Relaxed point defects in CoOs3Si4 (Im-3m)

Each is one defect in a periodic cell, named by the atoms that it adds and removes. Nearby atoms may have rearranged, and its site needn't be the most stable one. Unless it was free, the lattice is the bulk crystal's, which may come from another functional.

Sn in place of one Si atom (Co8Os24Si31Sn, net moment 6.3 μB), relaxed in r2SCAN:
64
Lattice="5.8198 5.8198 -5.8198 5.8198 5.8198 5.8198 5.8198 -5.8198 5.8198" pbc="T T T"
Os 5.776 5.776 -2.832
Si 4.365 4.365 -1.455
Si 7.275 4.35 -1.44
Si 7.263 7.263 -1.415
Os 2.954 2.954 -0.077
Os 8.724 0.001 0.001
Os 5.829 2.907 0
Os 8.721 2.91 0.003
Co 5.818 5.818 0.024
Os 8.727 5.82 0.009
Os 8.728 8.728 0.006
Si 4.405 1.444 1.444
Sn 1.455 1.455 1.455
Si 7.275 1.455 1.455
Si 10.144 1.466 1.466
Si 4.365 4.365 1.459
Si 7.273 4.365 1.457
Si 10.17 4.379 1.455
Si 7.275 7.275 1.455
Si 10.185 7.277 1.453
Si 10.185 10.185 1.451
Os 5.829 0 2.907
Os 8.721 0.003 2.91
Os 5.826 2.909 2.909
Co 8.706 2.912 2.912
Os 5.821 5.821 2.904
Os 8.73 5.822 2.901
Os 11.639 5.829 2.907
Co 8.732 8.732 2.886
Os 11.642 8.721 2.91
Os 2.954 -0.077 2.954
Co 2.959 2.959 2.959
Os 11.562 2.954 2.954
Si 7.286 7.286 4.325
Si 4.365 -1.455 4.365
Si 7.275 -1.44 4.35
Si 4.365 1.459 4.365
Si 7.273 1.457 4.365
Si 10.17 1.455 4.379
Si 4.365 4.365 4.365
Si 7.271 4.365 4.365
Si 10.185 4.365 4.365
Si 13.098 4.365 4.365
Si 10.199 7.275 4.35
Si 13.097 7.273 4.365
Os 5.776 -2.832 5.776
Co 5.818 0.024 5.818
Os 8.727 0.009 5.82
Os 5.821 2.904 5.821
Os 8.73 2.901 5.822
Os 11.639 2.907 5.829
Co 5.77 5.77 5.77
Os 8.807 5.776 5.776
Co 11.663 5.818 5.818
Si 7.263 -1.415 7.263
Si 7.275 1.455 7.275
Si 10.185 1.453 7.277
Si 7.286 4.325 7.286
Si 10.199 4.35 7.275
Si 13.097 4.365 7.273
Os 8.728 0.006 8.728
Co 8.732 2.886 8.732
Os 11.642 2.91 8.721
Si 10.185 1.451 10.185
